Relaxed structures from a DFT study of interstitial H at the C core of the basal 90° Shockley partial in SiC (P63mc)

They can include metastable forms and reference structures, such as a clean host or a free molecule. Learned potentials proposed many of the starting structures, and made any amorphous part.

The defect in the dipole's cell (C448HSi448, charge +1, net moment 2 μB), relaxed in r2SCAN:
897
Lattice="19.5304 -20.1947 -1.4829 17.7455 20.1947 1.5496 0 0 12.3107" pbc="T T T"
C 7.028 -2.925 -0.052
Si 5.329 -2.239 -0.081
C 19.091 -17.972 -0.023
Si 20.889 -17.346 -0.021
C 20.975 -15.452 0
C 15.685 -15.425 -0.009
Si 17.46 -14.801 -0.002
Si 22.768 -14.827 0.007
C 17.497 -12.909 0.016
C 22.811 -12.922 0.028
Si 15.737 -12.275 0.016
Si 21.039 -12.288 0.025
Si 26.383 -12.316 0.047
C 10.429 -10.408 0.023
C 15.738 -10.398 0.03
C 21.053 -10.393 0.04
Si 13.966 -9.779 0.03
Si 19.274 -9.763 0.038
Si 24.619 -9.751 0.049
C 8.652 -7.938 0.009
C 13.949 -7.903 0.045
Si 10.425 -7.345 0.038
Si 15.708 -7.269 0.05
C 31.811 -5.322 0.029
Si 6.946 -4.815 -0.017
Si 28.182 -4.586 0.036
C 33.729 -2.815 0
C 28.173 -2.605 0.003
Si 31.965 -2.157 -0.015
C 26.398 -10.398 0.052
C 19.257 -7.867 0.053
C 24.618 -7.833 0.061
C 29.973 -7.832 0.051
Si 21.028 -7.235 0.06
Si 26.401 -7.184 0.063
C 10.424 -5.494 0.06
C 15.667 -5.392 0.066
C 20.98 -5.342 0.077
C 26.388 -5.259 0.076
Si 12.17 -4.842 0.064
Si 17.414 -4.738 0.074
Si 22.747 -4.697 0.086
C 12.155 -2.98 0.096
C 17.318 -2.847 0.091
C 22.64 -2.8 0.11
Si 10.407 -2.425 0.116
Si 15.532 -2.238 0.093
Si 20.813 -2.192 0.102
Si 26.235 -2.082 0.126
C 15.356 -0.35 0.097
C 20.608 -0.306 0.117
Si 13.559 0.251 0.103
Si 18.797 0.319 0.104
Si 24.06 0.373 0.186
C 10.416 -0.597 0.266
C 25.851 -0.223 0.292
C 29.624 -0.198 1.315
C 8.018 -0.412 1.385
C 2.891 -0.317 1.43
Si 4.707 0.295 1.398
Si 31.411 0.386 1.437
Si 18.237 -17.333 1.517
C 23.644 -15.47 1.545
C 18.322 -15.443 1.535
Si 14.831 -14.774 1.532
Si 20.105 -14.813 1.541
Si 7.771 -7.329 1.541
C 7.786 -5.469 1.529
C 4.426 -2.867 1.467
C 30.996 -2.763 1.534
Si 7.877 -2.312 1.495
Si 2.698 -2.213 1.466
Si 34.663 -2.19 1.533
Si 29.211 -2.058 1.505
C 34.867 -0.294 1.499
Si 36.669 0.332 1.513
C 4.911 2.184 1.453
C 31.583 2.274 1.506
Si 6.746 2.776 1.464
Si 33.358 2.884 1.52
Si 28.165 3.03 1.531
C 6.804 4.682 1.504
C 28.178 4.875 1.543
Si 29.948 5.458 1.543
C 12.204 9.768 1.548
Si 10.429 10.429 1.542
Si 15.774 10.4 1.549
C 15.798 12.304 1.531
C 21.104 12.292 1.539
Si 17.583 12.929 1.53
Si 22.877 12.903 1.541
Si 12.242 12.966 1.528
C 17.641 14.822 1.512
C 22.917 14.784 1.523
Si 14.097 15.479 1.507
Si 19.432 15.452 1.51
C 19.544 17.349 1.482
Si 17.801 17.993 1.48
C 14.855 -12.893 1.551
C 20.148 -12.915 1.56
C 25.482 -12.943 1.581
Si 13.092 -12.267 1.551
Si 18.382 -12.284 1.558
Si 23.708 -12.295 1.572
C 13.089 -10.403 1.566
C 18.39 -10.397 1.574
C 23.724 -10.39 1.584
Si 11.315 -9.798 1.565
Si 16.617 -9.768 1.574
Si 21.943 -9.757 1.582
Si 27.29 -9.753 1.593
C 11.307 -7.937 1.575
C 16.596 -7.881 1.59
C 21.932 -7.853 1.597
C 27.297 -7.823 1.599
Si 13.063 -7.3 1.589
Si 18.36 -7.248 1.595
Si 23.71 -7.214 1.602
Si 29.08 -7.179 1.588
C 13.039 -5.43 1.612
C 18.311 -5.362 1.614
C 23.673 -5.313 1.619
C 29.094 -5.241 1.576
Si 9.544 -4.875 1.591
Si 14.787 -4.781 1.613
Si 20.068 -4.719 1.62
Si 25.451 -4.651 1.624
Si 30.924 -4.667 1.565
C 9.559 -3.023 1.632
C 14.725 -2.905 1.636
C 19.959 -2.825 1.64
Si 12.964 -2.334 1.638
Si 18.153 -2.209 1.637
H 11.818 -0.28 1.597
C 17.958 -0.323 1.648
C 10.338 2.055 1.626
C 15.944 2.189 1.627
C 21.255 2.229 1.632
C 26.432 2.393 1.633
Si 12.24 2.673 1.62
Si 17.705 2.832 1.622
Si 22.988 2.882 1.635
C 12.201 4.612 1.588
C 17.615 4.72 1.599
C 22.924 4.765 1.604
Si 8.611 5.289 1.554
Si 13.998 5.297 1.59
Si 19.379 5.364 1.598
Si 24.662 5.441 1.593
C 8.629 7.218 1.551
C 13.98 7.215 1.571
C 19.339 7.257 1.579
C 24.644 7.309 1.576
C 29.953 7.325 1.56
Si 12.198 7.851 1.563
Si 17.556 7.875 1.573
Si 22.869 7.903 1.577
Si 28.18 7.931 1.563
C 17.55 9.767 1.555
C 22.858 9.774 1.563
Si 21.09 10.404 1.557
Si 26.399 10.393 1.567
C 25.361 -2.749 1.658
Si 23.499 -2.16 1.656
C 12.885 -0.481 1.665
C 23.232 -0.28 1.705
Si 16.147 0.297 1.653
Si 21.432 0.339 1.665
Si 9.755 0.212 1.756
Si 26.627 0.548 1.874
Si 28.83 0.551 2.81
Si 7.231 0.238 2.915
C 6.992 -2.964 3.017
Si 5.297 -2.255 3.013
C 5.458 -0.355 2.969
C 32.23 -0.266 2.988
Si 2.043 0.32 2.984
Si 34.027 0.348 3.033
C 7.598 2.123 3.03
C 2.22 2.211 3.001
C 29.008 2.397 3.045
Si 4.033 2.828 3.002
Si 30.766 2.948 3.049
Si 5.917 5.337 3.046
C 14.972 14.836 3.049
Si 16.775 15.461 3.047
C 16.886 17.36 3.025
C 19.087 -17.972 3.057
Si 20.886 -17.346 3.062
C 20.974 -15.452 3.079
C 15.684 -15.425 3.068
Si 17.459 -14.801 3.075
Si 22.767 -14.826 3.087
C 17.497 -12.91 3.094
C 22.81 -12.921 3.106
Si 15.736 -12.276 3.093
Si 21.039 -12.287 3.103
Si 26.382 -12.314 3.127
C 10.429 -10.408 3.1
C 15.738 -10.399 3.109
C 21.052 -10.393 3.117
C 26.397 -10.397 3.13
Si 13.966 -9.778 3.109
Si 19.274 -9.763 3.117
Si 24.618 -9.75 3.127
C 8.65 -7.938 3.085
C 13.949 -7.903 3.125
C 19.257 -7.867 3.132
C 24.618 -7.833 3.139
C 29.973 -7.831 3.127
Si 10.421 -7.338 3.109
Si 15.707 -7.267 3.133
Si 21.028 -7.235 3.138
Si 26.401 -7.184 3.14
C 10.412 -5.484 3.127
C 31.811 -5.322 3.106
Si 6.931 -4.835 3.054
Si 12.142 -4.808 3.145
Si 28.181 -4.584 3.111
C 33.729 -2.816 3.077
C 28.171 -2.605 3.078
Si 31.965 -2.156 3.06
C 34.197 2.238 3.057
C 9.498 4.633 3.12
C 14.926 4.692 3.133
C 20.278 4.738 3.142
C 25.546 4.839 3.131
C 30.81 4.819 3.075
Si 11.304 5.275 3.12
Si 16.703 5.344 3.132
Si 22.03 5.387 3.138
Si 27.299 5.477 3.09
C 11.304 7.205 3.102
C 16.667 7.243 3.113
C 21.997 7.272 3.119
C 27.295 7.334 3.1
Si 9.525 7.858 3.091
Si 14.878 7.858 3.106
Si 20.219 7.886 3.114
Si 25.52 7.924 3.111
C 9.535 9.782 3.081
C 14.879 9.762 3.089
C 20.208 9.77 3.097
C 25.512 9.783 3.106
Si 13.103 10.407 3.084
Si 18.437 10.402 3.091
Si 23.74 10.398 3.099
C 13.125 12.321 3.069
C 18.457 12.298 3.072
C 23.744 12.273 3.084
Si 14.918 12.938 3.066
Si 20.234 12.922 3.073
C 20.286 14.811 3.054
Si 22.067 15.431 3.053
C 15.664 -5.389 3.155
C 20.979 -5.342 3.156
C 26.387 -5.26 3.153
Si 17.41 -4.736 3.157
Si 22.746 -4.697 3.164
C 12.085 -2.913 3.17
C 17.308 -2.843 3.177
C 22.636 -2.801 3.191
Si 10.307 -2.37 3.212
Si 15.516 -2.232 3.182
Si 20.81 -2.19 3.183
Si 26.232 -2.082 3.199
C 15.306 -0.346 3.208
C 20.597 -0.306 3.2
Si 13.475 0.254 3.242
Si 18.791 0.32 3.188
C 13.225 2.136 3.166
C 18.613 2.211 3.165
C 23.87 2.262 3.179
Si 9.475 2.712 3.152
Si 15.009 2.8 3.155
Si 20.36 2.853 3.166
Si 25.567 2.98 3.164
Si 24.051 0.372 3.255
C 25.843 -0.223 3.361
C 9.74 -0.548 3.534
C 8.21 -0.557 4.247
C 29.616 -0.2 4.384
C 2.869 -0.318 4.534
Si 4.669 0.3 4.517
Si 31.403 0.387 4.506
C 4.895 2.191 4.547
C 17.98 19.889 4.538
Si 18.234 -17.333 4.597
C 23.641 -15.465 4.627
C 18.319 -15.442 4.613
Si 14.831 -14.774 4.609
Si 20.103 -14.812 4.62
C 14.854 -12.894 4.628
C 20.147 -12.914 4.638
Si 13.091 -12.267 4.628
Si 18.381 -12.284 4.636
C 13.087 -10.403 4.643
Si 11.314 -9.796 4.64
C 11.303 -7.934 4.648
Si 7.768 -7.337 4.619
C 7.78 -5.481 4.606
Si 30.923 -4.668 4.641
C 4.415 -2.879 4.558
C 30.993 -2.764 4.61
Si 7.863 -2.39 4.551
Si 2.691 -2.215 4.555
Si 34.659 -2.19 4.613
Si 29.208 -2.061 4.577
C 34.855 -0.294 4.583
Si 36.664 0.332 4.597
C 31.58 2.274 4.581
Si 6.731 2.79 4.564
Si 33.355 2.883 4.595
Si 28.165 3.031 4.598
C 6.797 4.691 4.593
C 28.178 4.874 4.618
Si 8.609 5.294 4.645
Si 29.947 5.458 4.617
C 8.628 7.222 4.633
C 13.988 7.229 4.649
C 29.953 7.324 4.637
Si 12.2 7.853 4.639
Si 17.556 7.875 4.649
Si 28.18 7.931 4.64
C 12.204 9.769 4.624
C 17.549 9.767 4.632
C 22.858 9.774 4.64
Si 10.429 10.43 4.619
Si 15.774 10.4 4.625
Si 21.089 10.401 4.634
Si 26.398 10.393 4.643
C 15.798 12.304 4.608
C 21.1 12.287 4.616
Si 17.582 12.928 4.608
Si 22.872 12.896 4.619
Si 12.242 12.967 4.605
C 17.639 14.822 4.59
C 22.905 14.772 4.6
Si 14.097 15.479 4.585
Si 19.43 15.451 4.589
C 19.542 17.349 4.564
Si 17.798 17.993 4.561
C 25.481 -12.94 4.661
Si 23.707 -12.294 4.651
C 18.39 -10.397 4.652
C 23.724 -10.389 4.662
Si 16.616 -9.768 4.652
Si 21.942 -9.757 4.66
Si 27.291 -9.751 4.671
C 16.597 -7.881 4.669
C 21.932 -7.853 4.674
C 27.297 -7.822 4.676
Si 13.058 -7.292 4.661
Si 18.36 -7.247 4.674
Si 23.71 -7.214 4.68
Si 29.08 -7.179 4.665
C 13.024 -5.418 4.68
C 18.31 -5.36 4.692
C 23.673 -5.313 4.697
C 29.093 -5.242 4.652
Si 9.544 -4.899 4.674
Si 14.762 -4.756 4.689
Si 20.067 -4.718 4.699
Si 25.45 -4.653 4.7
C 9.553 -3.066 4.73
C 14.662 -2.863 4.711
C 19.956 -2.824 4.72
C 25.36 -2.75 4.735
Si 12.871 -2.263 4.726
Si 18.148 -2.205 4.717
Si 23.498 -2.161 4.733
C 17.95 -0.319 4.73
Si 16.135 0.302 4.735
Si 21.431 0.34 4.742
C 10.487 2.099 4.708
C 15.94 2.194 4.701
C 21.257 2.23 4.71
C 26.43 2.396 4.704
Si 12.292 2.758 4.698
Si 17.703 2.834 4.698
Si 22.988 2.884 4.709
C 12.23 4.661 4.666
C 17.615 4.722 4.676
C 22.924 4.765 4.681
Si 14.014 5.32 4.667
Si 19.378 5.365 4.675
Si 24.663 5.44 4.668
C 19.339 7.257 4.656
C 24.645 7.308 4.654
Si 22.869 7.902 4.654
C 12.561 -0.384 4.781
C 23.232 -0.28 4.781
Si 10.671 0.205 4.914
Si 26.617 0.552 4.923
Si 7.459 0.212 5.877
Si 28.816 0.558 5.861
C 5.586 -0.356 5.996
C 19.085 -17.97 6.135
Si 20.883 -17.343 6.14
C 15.681 -15.424 6.146
Si 6.932 -4.847 6.136
C 7 -2.978 6.101
Si 5.319 -2.252 6.082
Si 31.955 -2.159 6.139
C 32.198 -0.265 6.074
Si 2.036 0.323 6.074
Si 34.017 0.351 6.117
C 7.663 2.112 6.072
C 2.216 2.214 6.085
C 34.19 2.238 6.136
C 29.005 2.395 6.117
Si 4.029 2.834 6.087
Si 30.764 2.95 6.121
Si 5.915 5.341 6.129
C 13.125 12.323 6.147
Si 14.918 12.938 6.144
C 14.971 14.837 6.128
C 20.283 14.807 6.133
Si 22.063 15.422 6.135
Si 16.774 15.462 6.126
C 16.883 17.361 6.106
C 20.971 -15.449 6.157
Si 17.458 -14.801 6.154
Si 22.764 -14.823 6.166
C 17.496 -12.909 6.171
C 22.808 -12.919 6.184
Si 15.735 -12.275 6.17
Si 21.037 -12.286 6.181
Si 26.384 -12.314 6.204
C 10.43 -10.408 6.177
C 15.736 -10.398 6.186
C 21.052 -10.392 6.195
C 26.398 -10.397 6.207
Si 13.964 -9.776 6.184
Si 19.274 -9.762 6.194
Si 24.619 -9.751 6.204
C 8.65 -7.942 6.163
C 13.946 -7.899 6.197
C 19.258 -7.867 6.209
C 24.618 -7.833 6.216
C 29.973 -7.83 6.205
Si 10.423 -7.346 6.189
Si 15.703 -7.261 6.206
Si 21.028 -7.234 6.215
Si 26.401 -7.185 6.218
C 10.415 -5.498 6.209
C 15.655 -5.378 6.224
C 20.981 -5.342 6.233
C 26.387 -5.261 6.23
C 31.809 -5.32 6.185
Si 12.145 -4.814 6.225
Si 17.404 -4.731 6.231
Si 22.748 -4.697 6.242
Si 28.18 -4.59 6.187
C 17.294 -2.839 6.249
C 33.722 -2.813 6.157
C 28.168 -2.612 6.153
C 13.244 2.165 6.245
C 18.615 2.214 6.24
Si 9.532 2.694 6.215
Si 15.021 2.811 6.236
Si 20.363 2.854 6.242
Si 25.569 2.981 6.233
C 9.518 4.627 6.193
C 14.935 4.704 6.211
C 20.279 4.739 6.219
C 25.548 4.837 6.21
C 30.808 4.818 6.152
Si 11.315 5.29 6.199
Si 16.709 5.349 6.21
Si 22.031 5.388 6.215
Si 27.302 5.475 6.167
C 11.307 7.214 6.181
C 16.671 7.248 6.192
C 21.998 7.272 6.196
C 27.296 7.332 6.178
Si 9.527 7.862 6.17
Si 14.882 7.866 6.185
Si 20.219 7.886 6.192
Si 25.521 7.923 6.189
C 9.536 9.785 6.159
C 14.881 9.766 6.167
C 20.208 9.769 6.175
C 25.513 9.782 6.183
Si 13.103 10.409 6.161
Si 18.436 10.402 6.168
Si 23.738 10.395 6.177
C 18.455 12.297 6.15
C 23.741 12.267 6.161
Si 20.232 12.919 6.151
C 12.089 -2.931 6.262
C 22.639 -2.8 6.27
Si 10.322 -2.396 6.299
Si 15.495 -2.224 6.252
Si 20.812 -2.19 6.26
Si 26.235 -2.094 6.273
C 15.267 -0.338 6.27
C 20.605 -0.304 6.278
Si 13.427 0.272 6.301
Si 18.796 0.322 6.262
Si 24.045 0.377 6.326
C 23.873 2.264 6.256
C 25.852 -0.225 6.426
C 9.897 -0.564 6.59
C 8.305 -0.549 7.293
C 29.526 -0.195 7.475
C 4.431 -2.872 7.631
Si 7.895 -2.382 7.617
Si 2.705 -2.213 7.628
C 2.914 -0.317 7.596
Si 4.747 0.296 7.562
Si 31.394 0.404 7.597
C 4.922 2.188 7.612
Si 6.767 2.771 7.619
C 19.539 17.347 7.648
Si 17.796 17.993 7.643
C 17.976 19.89 7.623
Si 18.234 -17.331 7.674
C 23.645 -15.468 7.699
C 18.319 -15.441 7.691
Si 14.831 -14.774 7.689
Si 20.102 -14.811 7.697
C 14.854 -12.895 7.706
C 20.146 -12.913 7.715
C 25.482 -12.943 7.735
Si 13.091 -12.267 7.706
Si 18.381 -12.283 7.714
Si 23.708 -12.295 7.727
C 13.088 -10.404 7.719
C 18.389 -10.396 7.729
C 23.724 -10.39 7.739
Si 11.315 -9.799 7.718
Si 16.616 -9.767 7.727
Si 21.943 -9.757 7.737
Si 27.291 -9.751 7.749
C 11.306 -7.939 7.727
C 16.595 -7.879 7.742
Si 7.769 -7.34 7.699
Si 13.06 -7.297 7.738
Si 18.359 -7.247 7.749
Si 29.08 -7.181 7.743
C 7.783 -5.485 7.686
C 29.092 -5.243 7.73
Si 30.92 -4.667 7.72
C 30.984 -2.756 7.689
Si 34.658 -2.189 7.69
Si 29.188 -2.078 7.662
C 34.856 -0.294 7.657
Si 36.662 0.333 7.674
C 31.57 2.28 7.662
Si 33.354 2.886 7.675
Si 28.172 3.025 7.674
C 6.81 4.68 7.662
C 12.237 4.669 7.745
C 28.178 4.867 7.697
Si 8.62 5.288 7.716
Si 14.021 5.327 7.745
Si 24.665 5.439 7.747
Si 29.947 5.456 7.695
C 8.631 7.22 7.708
C 13.991 7.235 7.726
C 19.341 7.259 7.734
C 24.645 7.307 7.731
C 29.952 7.322 7.714
Si 12.202 7.858 7.718
Si 17.558 7.878 7.728
Si 22.869 7.901 7.732
Si 28.18 7.931 7.717
C 12.205 9.773 7.702
C 17.55 9.769 7.71
C 22.858 9.772 7.718
Si 10.429 10.433 7.696
Si 15.775 10.402 7.704
Si 21.088 10.4 7.712
Si 26.398 10.391 7.721
C 15.798 12.306 7.687
C 21.099 12.285 7.694
Si 17.582 12.928 7.686
Si 22.871 12.892 7.697
Si 12.241 12.968 7.683
C 17.639 14.822 7.669
C 22.906 14.766 7.679
Si 14.095 15.48 7.663
Si 19.429 15.45 7.669
C 21.933 -7.853 7.752
C 27.297 -7.822 7.754
Si 23.711 -7.214 7.758
C 13.029 -5.425 7.758
C 18.309 -5.359 7.765
C 23.675 -5.313 7.775
Si 9.549 -4.909 7.753
Si 14.764 -4.756 7.767
Si 20.066 -4.718 7.774
Si 25.453 -4.654 7.78
C 9.567 -3.079 7.814
C 14.67 -2.864 7.79
C 19.955 -2.824 7.793
C 25.369 -2.747 7.816
Si 12.884 -2.263 7.806
Si 18.147 -2.205 7.786
Si 23.504 -2.163 7.812
C 17.952 -0.319 7.794
Si 16.139 0.305 7.792
Si 21.44 0.341 7.82
C 10.512 2.089 7.79
C 15.95 2.198 7.776
C 21.26 2.231 7.787
C 26.438 2.387 7.782
Si 12.309 2.766 7.778
Si 17.709 2.837 7.775
Si 22.991 2.886 7.788
C 17.619 4.725 7.754
C 22.925 4.766 7.759
Si 19.381 5.367 7.753
C 12.601 -0.379 7.872
C 23.253 -0.278 7.862
Si 10.719 0.191 8.021
Si 26.564 0.559 7.966
Si 7.51 0.213 8.96
Si 28.896 0.568 9.03
C 5.624 -0.354 9.069
C 32.209 -0.264 9.141
Si 2.056 0.322 9.136
C 7.684 2.111 9.146
C 19.089 -17.971 9.209
Si 20.888 -17.344 9.212
C 20.974 -15.45 9.232
C 15.683 -15.424 9.224
Si 17.459 -14.8 9.232
Si 22.767 -14.826 9.24
C 17.496 -12.909 9.249
Si 15.736 -12.276 9.248
C 8.65 -7.941 9.243
Si 6.942 -4.836 9.214
C 7.024 -2.961 9.177
C 33.723 -2.813 9.233
C 28.176 -2.62 9.239
Si 5.338 -2.246 9.156
Si 31.957 -2.157 9.217
Si 34.021 0.351 9.188
C 2.224 2.214 9.154
C 34.19 2.239 9.213
C 28.996 2.396 9.208
Si 4.04 2.83 9.152
Si 30.769 2.953 9.212
C 30.805 4.818 9.232
Si 5.919 5.336 9.198
Si 27.303 5.475 9.247
Si 9.528 7.863 9.246
C 9.536 9.786 9.236
C 14.881 9.768 9.246
Si 13.104 10.409 9.24
Si 18.437 10.402 9.247
C 13.125 12.324 9.225
C 18.457 12.298 9.229
C 23.741 12.266 9.24
Si 14.918 12.939 9.223
Si 20.234 12.92 9.229
C 14.971 14.838 9.205
C 20.287 14.808 9.211
Si 22.069 15.426 9.211
Si 16.774 15.461 9.204
C 16.881 17.36 9.184
C 22.81 -12.921 9.261
Si 21.039 -12.287 9.258
Si 26.384 -12.314 9.279
C 10.43 -10.408 9.255
C 15.737 -10.399 9.262
C 21.053 -10.392 9.272
C 26.398 -10.397 9.285
Si 13.966 -9.779 9.261
Si 19.274 -9.763 9.271
Si 24.619 -9.751 9.282
C 13.949 -7.905 9.273
C 19.257 -7.867 9.285
C 24.618 -7.833 9.294
C 29.973 -7.83 9.283
Si 10.425 -7.351 9.268
Si 15.705 -7.264 9.282
Si 21.028 -7.235 9.292
Si 26.401 -7.186 9.296
C 10.422 -5.504 9.288
C 15.662 -5.383 9.299
C 20.981 -5.342 9.309
C 26.388 -5.262 9.309
C 31.809 -5.32 9.261
Si 12.153 -4.823 9.302
Si 17.409 -4.734 9.306
Si 22.748 -4.698 9.318
Si 28.184 -4.595 9.27
C 12.107 -2.94 9.338
C 17.307 -2.842 9.323
C 22.64 -2.801 9.344
Si 15.516 -2.226 9.323
Si 20.813 -2.191 9.334
C 15.318 -0.34 9.333
C 20.607 -0.306 9.35
Si 18.799 0.321 9.332
C 13.264 2.168 9.321
C 18.616 2.213 9.318
C 23.879 2.266 9.334
Si 9.553 2.695 9.288
Si 15.033 2.817 9.313
Si 20.364 2.854 9.321
Si 25.577 2.979 9.333
C 9.525 4.629 9.268
C 14.941 4.708 9.289
C 20.28 4.739 9.297
C 25.551 4.835 9.286
Si 11.319 5.293 9.276
Si 16.712 5.352 9.288
Si 22.032 5.388 9.295
C 11.308 7.217 9.259
C 16.673 7.25 9.27
C 21.998 7.272 9.274
C 27.296 7.332 9.254
Si 14.884 7.868 9.263
Si 20.219 7.886 9.271
Si 25.521 7.922 9.266
C 20.208 9.769 9.254
C 25.513 9.781 9.261
Si 23.739 10.394 9.255
Si 10.344 -2.401 9.376
Si 26.256 -2.1 9.355
Si 13.506 0.275 9.353
Si 24.069 0.387 9.407
C 25.938 -0.218 9.517
C 9.95 -0.562 9.675
C 8.35 -0.535 10.406
C 29.615 -0.202 10.563
Si 4.745 0.297 10.625
C 4.435 -2.868 10.702
Si 7.92 -2.366 10.702
Si 2.707 -2.212 10.7
Si 29.209 -2.071 10.743
C 2.915 -0.316 10.664
C 34.861 -0.293 10.729
Si 36.668 0.333 10.744
Si 31.418 0.392 10.68
C 4.921 2.189 10.68
C 31.579 2.277 10.74
Si 6.76 2.774 10.684
C 6.809 4.682 10.732
C 17.641 14.822 10.746
Si 14.095 15.48 10.74
Si 19.432 15.452 10.745
C 19.545 17.349 10.72
Si 17.801 17.994 10.716
C 17.988 19.89 10.691
Si 18.238 -17.332 10.75
C 23.646 -15.47 10.775
C 18.321 -15.442 10.768
Si 14.832 -14.773 10.767
Si 20.105 -14.812 10.774
C 14.855 -12.893 10.784
C 20.148 -12.914 10.793
C 25.483 -12.944 10.812
Si 13.092 -12.267 10.785
Si 18.382 -12.284 10.792
Si 23.708 -12.296 10.804
C 13.089 -10.403 10.798
C 18.39 -10.397 10.806
C 23.725 -10.39 10.817
Si 11.315 -9.799 10.798
Si 16.617 -9.769 10.805
Si 21.943 -9.757 10.815
Si 27.291 -9.753 10.827
C 11.307 -7.939 10.808
C 16.597 -7.882 10.819
C 21.933 -7.853 10.829
C 27.297 -7.823 10.832
Si 7.77 -7.333 10.777
Si 13.064 -7.305 10.815
Si 18.36 -7.249 10.826
Si 23.711 -7.214 10.835
Si 29.081 -7.181 10.822
C 7.786 -5.475 10.767
C 13.04 -5.438 10.831
C 18.311 -5.362 10.842
C 29.094 -5.244 10.811
Si 9.555 -4.91 10.829
Si 14.776 -4.766 10.842
Si 30.924 -4.669 10.799
C 30.995 -2.763 10.769
Si 34.661 -2.189 10.766
Si 33.357 2.886 10.755
Si 28.164 3.034 10.776
C 12.242 4.671 10.822
C 17.618 4.724 10.833
C 22.926 4.764 10.837
C 28.178 4.875 10.777
Si 8.616 5.294 10.784
Si 14.023 5.327 10.823
Si 19.38 5.366 10.832
Si 24.665 5.439 10.826
Si 29.948 5.459 10.778
C 8.63 7.222 10.782
C 13.992 7.234 10.804
C 19.34 7.258 10.813
C 24.646 7.307 10.808
C 29.953 7.324 10.793
Si 12.202 7.856 10.797
Si 17.557 7.877 10.807
Si 22.87 7.901 10.81
Si 28.18 7.931 10.796
C 12.205 9.771 10.781
C 17.55 9.768 10.789
C 22.858 9.772 10.797
Si 10.429 10.431 10.775
Si 15.775 10.401 10.783
Si 21.09 10.401 10.79
Si 26.398 10.391 10.8
C 15.798 12.305 10.765
C 21.102 12.288 10.772
Si 17.583 12.929 10.764
Si 22.874 12.896 10.774
Si 12.241 12.967 10.761
C 22.913 14.773 10.756
C 23.674 -5.312 10.852
Si 20.068 -4.719 10.851
Si 25.453 -4.652 10.857
C 9.584 -3.083 10.887
C 14.698 -2.876 10.862
C 19.96 -2.826 10.87
C 25.369 -2.745 10.888
Si 12.923 -2.279 10.872
Si 18.156 -2.208 10.863
Si 23.506 -2.164 10.887
C 12.724 -0.39 10.895
C 17.969 -0.322 10.869
C 23.261 -0.28 10.931
Si 16.166 0.301 10.866
Si 21.441 0.34 10.892
C 10.534 2.095 10.864
C 15.948 2.194 10.859
C 21.26 2.229 10.864
C 26.434 2.393 10.873
Si 12.321 2.772 10.853
Si 17.708 2.836 10.855
Si 22.992 2.883 10.871
Si 10.908 0.208 11.021
Si 26.643 0.556 11.131
C 5.591 -0.349 12.142
Si 7.468 0.234 12.076
Si 28.839 0.557 12.071
C 32.231 -0.266 12.223
Si 2.05 0.322 12.206
C 7.657 2.129 12.215
C 2.224 2.213 12.229
Si 4.039 2.828 12.226
Si 34.031 0.349 12.266
C 34.197 2.238 12.29
C 29.011 2.401 12.285
Si 9.51 2.714 12.338
Si 30.768 2.952 12.29
C 9.511 4.637 12.333
C 30.81 4.82 12.31
Si 5.92 5.334 12.273
Si 27.3 5.477 12.327
C 11.306 7.209 12.337
C 16.669 7.245 12.348
C 27.295 7.334 12.333
Si 9.527 7.859 12.323
Si 14.879 7.86 12.343
Si 20.219 7.886 12.349
Si 25.52 7.923 12.345
C 9.536 9.783 12.314
C 14.88 9.763 12.325
C 20.209 9.77 12.332
C 25.513 9.782 12.34
Si 13.103 10.408 12.318
Si 18.438 10.402 12.325
Si 23.739 10.397 12.333
C 13.125 12.323 12.302
C 18.458 12.299 12.306
C 23.743 12.27 12.318
Si 14.918 12.938 12.3
Si 20.235 12.922 12.306
C 14.972 14.837 12.282
C 20.29 14.81 12.287
Si 22.072 15.431 12.286
Si 16.774 15.462 12.28
C 16.884 17.361 12.258
C 13.244 2.136 12.405
C 18.615 2.211 12.398
C 23.872 2.262 12.415
Si 15.02 2.805 12.398
Si 20.363 2.852 12.399
Si 25.568 2.98 12.408
C 14.931 4.696 12.368
C 20.279 4.737 12.375
C 25.547 4.838 12.366
Si 11.31 5.281 12.352
Si 16.706 5.346 12.368
Si 22.031 5.387 12.373
C 21.998 7.272 12.352
C 17.986 19.89 13.765
